Relaxed structures from a DFT study of interstitial Cl at the 1/2⟨110⟩ edge dislocation in Rh (Fm-3m)

They can include metastable forms and reference structures, such as a clean host or a free molecule. Learned potentials proposed many of the starting structures, and made any amorphous part.

The defect in the perfect supercell (ClRh288), relaxed in PBEsol with the first 44 atoms held:
289
Lattice="21.3903 0 0 10.6951 19.6482 0 0 0 9.2623" pbc="T T T"
Rh 5.348 0 0
Rh 13.369 6.549 0
Rh 16.043 6.549 0
Rh 18.717 6.549 0
Rh 16.043 13.099 0
Rh 4.011 2.183 0.772
Rh 6.685 2.183 0.772
Rh 14.706 8.733 0.772
Rh 17.38 8.733 0.772
Rh 10.695 4.366 1.544
Rh 21.39 4.366 1.544
Rh 16.043 10.916 1.544
Rh 16.043 17.465 1.544
Rh 4.011 0 2.316
Rh 6.685 0 2.316
Rh 14.706 6.549 2.316
Rh 17.38 6.549 2.316
Rh 2.674 2.183 3.087
Rh 5.348 2.183 3.087
Rh 8.021 2.183 3.087
Rh 16.043 8.733 3.087
Rh 16.043 15.282 3.087
Rh 5.348 0 4.631
Rh 13.369 6.549 4.631
Rh 16.043 6.549 4.631
Rh 18.717 6.549 4.631
Rh 16.043 13.099 4.631
Rh 4.011 2.183 5.403
Rh 6.685 2.183 5.403
Rh 14.706 8.733 5.403
Rh 17.38 8.733 5.403
Rh 10.695 4.366 6.175
Rh 21.39 4.366 6.175
Rh 16.043 10.916 6.175
Rh 16.043 17.465 6.175
Rh 4.011 0 6.947
Rh 6.685 0 6.947
Rh 14.706 6.549 6.947
Rh 17.38 6.549 6.947
Rh 2.674 2.183 7.719
Rh 5.348 2.183 7.719
Rh 8.021 2.183 7.719
Rh 16.043 8.733 7.719
Rh 16.043 15.282 7.719
Rh 2.677 0.002 0
Rh 8.018 0.002 0.001
Rh 5.348 6.535 0.004
Rh 8.026 6.537 0.003
Rh 10.701 6.541 -0.001
Rh 24.059 6.537 0.002
Rh 13.382 13.098 -0.001
Rh 18.705 13.098 0
Rh 25.225 15.426 0.681
Rh 28.253 15.427 0.678
Rh 1.338 2.184 0.772
Rh 9.357 2.184 0.772
Rh 12.028 2.19 0.771
Rh 14.704 2.195 0.768
Rh 17.381 2.195 0.768
Rh 20.057 2.19 0.77
Rh 6.691 8.706 0.773
Rh 9.372 8.714 0.772
Rh 12.038 8.727 0.771
Rh 20.048 8.727 0.771
Rh 22.715 8.715 0.772
Rh 25.394 8.705 0.772
Rh 9.423 15.281 0.775
Rh 12.056 15.286 0.769
Rh 14.714 15.283 0.772
Rh 17.373 15.283 0.771
Rh 20.03 15.286 0.771
Rh 22.662 15.284 0.777
Rh 2.673 4.362 1.546
Rh 5.348 4.36 1.548
Rh 8.023 4.362 1.547
Rh 13.368 4.37 1.541
Rh 16.043 4.372 1.54
Rh 18.718 4.371 1.541
Rh 8.056 10.864 1.529
Rh 10.717 10.904 1.543
Rh 13.377 10.914 1.543
Rh 18.709 10.913 1.544
Rh 21.37 10.905 1.542
Rh 24.033 10.865 1.528
Rh 26.738 10.853 1.546
Cl 26.74 14.191 1.543
Rh 10.715 17.476 1.546
Rh 13.377 17.468 1.544
Rh 18.709 17.467 1.545
Rh 21.369 17.477 1.545
Rh 26.738 17.527 1.542
Rh 24.03 17.517 1.559
Rh 29.444 17.517 1.56
Rh 1.343 0.005 2.317
Rh 9.352 0.006 2.317
Rh 12.019 0.018 2.316
Rh 14.7 0.026 2.315
Rh 17.386 0.027 2.316
Rh 20.066 0.017 2.316
Rh 4.01 6.538 2.32
Rh 6.686 6.538 2.32
Rh 9.362 6.542 2.317
Rh 12.034 6.548 2.316
Rh 20.052 6.549 2.316
Rh 22.723 6.542 2.317
Rh 9.424 13.097 2.311
Rh 12.056 13.095 2.317
Rh 14.713 13.098 2.316
Rh 17.372 13.098 2.315
Rh 20.03 13.095 2.318
Rh 22.663 13.099 2.313
Rh 25.225 12.956 2.41
Rh 28.252 12.954 2.408
Rh 10.69 2.191 3.089
Rh 13.365 2.196 3.085
Rh 16.043 2.197 3.084
Rh 18.721 2.196 3.086
Rh 21.396 2.191 3.089
Rh 5.348 8.707 3.095
Rh 8.031 8.711 3.092
Rh 10.702 8.727 3.089
Rh 13.373 8.73 3.087
Rh 18.714 8.73 3.087
Rh 21.385 8.727 3.089
Rh 24.056 8.712 3.092
Rh 10.725 15.288 3.089
Rh 13.381 15.283 3.088
Rh 18.704 15.283 3.089
Rh 21.36 15.287 3.089
Rh 24.009 15.303 3.109
Rh 29.465 15.299 3.107
Rh 26.736 15.431 3.277
Rh 4.011 4.362 3.863
Rh 6.684 4.362 3.864
Rh 9.357 4.367 3.862
Rh 12.031 4.369 3.858
Rh 14.705 4.373 3.855
Rh 17.381 4.373 3.855
Rh 20.055 4.37 3.858
Rh 22.728 4.367 3.862
Rh 6.686 10.864 3.889
Rh 9.372 10.906 3.86
Rh 12.041 10.911 3.86
Rh 14.709 10.914 3.859
Rh 17.377 10.915 3.86
Rh 20.046 10.911 3.86
Rh 22.714 10.906 3.86
Rh 25.401 10.864 3.888
Rh 12.043 17.47 3.862
Rh 14.709 17.467 3.86
Rh 17.376 17.466 3.86
Rh 20.043 17.47 3.862
Rh 22.706 17.482 3.864
Rh 25.369 17.518 3.869
Rh 28.107 17.519 3.868
Rh 30.77 17.48 3.864
Rh 0.008 0.009 4.633
Rh 2.677 0.003 4.633
Rh 8.018 0.002 4.632
Rh 10.687 0.009 4.633
Rh 13.36 0.022 4.633
Rh 16.043 0.027 4.631
Rh 18.726 0.022 4.634
Rh 5.348 6.537 4.638
Rh 8.024 6.541 4.636
Rh 10.698 6.546 4.632
Rh 21.388 6.546 4.632
Rh 24.062 6.54 4.635
Rh 10.72 13.096 4.634
Rh 13.379 13.098 4.631
Rh 18.707 13.098 4.631
Rh 21.365 13.096 4.635
Rh 8.062 13.095 4.666
Rh 24.025 13.096 4.665
Rh 26.739 13.078 4.664
Rh 1.34 2.185 5.404
Rh 9.355 2.185 5.404
Rh 12.027 2.193 5.403
Rh 14.704 2.198 5.397
Rh 17.383 2.199 5.398
Rh 20.059 2.193 5.403
Rh 6.689 8.712 5.411
Rh 9.367 8.722 5.404
Rh 12.037 8.729 5.403
Rh 20.049 8.729 5.403
Rh 22.72 8.723 5.404
Rh 25.396 8.713 5.412
Rh 9.387 15.289 5.404
Rh 12.046 15.285 5.402
Rh 14.709 15.283 5.404
Rh 17.376 15.282 5.403
Rh 20.04 15.285 5.403
Rh 22.697 15.291 5.405
Rh 25.362 15.288 5.432
Rh 28.111 15.287 5.431
Rh 2.673 4.362 6.178
Rh 5.348 4.36 6.179
Rh 8.022 4.362 6.178
Rh 13.369 4.371 6.172
Rh 16.043 4.373 6.171
Rh 18.717 4.371 6.172
Rh 8.04 10.894 6.176
Rh 10.708 10.909 6.174
Rh 13.375 10.914 6.175
Rh 18.711 10.914 6.174
Rh 21.379 10.909 6.174
Rh 24.047 10.896 6.177
Rh 26.738 10.896 6.186
Rh 10.707 17.472 6.176
Rh 13.375 17.467 6.176
Rh 18.711 17.467 6.176
Rh 21.378 17.472 6.176
Rh 24.045 17.487 6.174
Rh 26.738 17.485 6.164
Rh 29.429 17.485 6.174
Rh 1.341 0.003 6.947
Rh 9.354 0.004 6.947
Rh 12.024 0.011 6.946
Rh 14.701 0.02 6.939
Rh 17.385 0.02 6.938
Rh 20.061 0.01 6.946
Rh 9.364 6.539 6.947
Rh 12.035 6.548 6.946
Rh 20.051 6.547 6.946
Rh 22.721 6.539 6.947
Rh 9.389 13.09 6.946
Rh 12.046 13.096 6.947
Rh 14.71 13.098 6.947
Rh 17.376 13.098 6.946
Rh 20.04 13.096 6.948
Rh 22.698 13.092 6.946
Rh 25.364 13.094 6.919
Rh 28.114 13.093 6.919
Rh 4.008 6.534 6.952
Rh 6.686 6.534 6.953
Rh 10.692 2.186 7.718
Rh 13.367 2.192 7.714
Rh 16.043 2.195 7.713
Rh 18.718 2.192 7.715
Rh 21.393 2.186 7.718
Rh 5.348 8.706 7.719
Rh 8.031 8.711 7.717
Rh 10.703 8.723 7.717
Rh 13.373 8.73 7.718
Rh 18.713 8.73 7.717
Rh 21.383 8.723 7.717
Rh 24.054 8.71 7.716
Rh 10.72 15.284 7.715
Rh 13.379 15.283 7.719
Rh 18.707 15.283 7.719
Rh 21.366 15.285 7.716
Rh 24.024 15.286 7.685
Rh 26.737 15.303 7.687
Rh 29.452 15.285 7.684
Rh 4.01 4.359 8.495
Rh 6.685 4.359 8.495
Rh 9.359 4.363 8.492
Rh 12.033 4.365 8.488
Rh 14.706 4.371 8.486
Rh 17.38 4.37 8.487
Rh 20.053 4.365 8.488
Rh 22.726 4.362 8.492
Rh 6.717 10.862 8.482
Rh 9.38 10.899 8.487
Rh 12.043 10.911 8.489
Rh 14.709 10.914 8.49
Rh 17.377 10.914 8.49
Rh 20.043 10.911 8.488
Rh 22.706 10.901 8.486
Rh 25.368 10.861 8.482
Rh 12.04 17.47 8.49
Rh 14.709 17.466 8.491
Rh 17.376 17.466 8.491
Rh 20.044 17.47 8.49
Rh 22.713 17.475 8.49
Rh 25.4 17.517 8.462
Rh 28.075 17.517 8.462
Rh 30.762 17.474 8.49
Rh 26.74 12.949 9.073
Rh 8.076 13.078 9.242
Rh 24.011 13.082 9.243
Rh 0.006 0.005 9.261
Rh 10.689 0.006 9.261
Rh 13.36 0.021 9.258
Rh 16.043 0.026 9.256
Rh 18.725 0.021 9.258
Rh 21.385 6.541 9.261
Rh 10.726 13.094 9.261
Rh 21.36 13.093 9.261
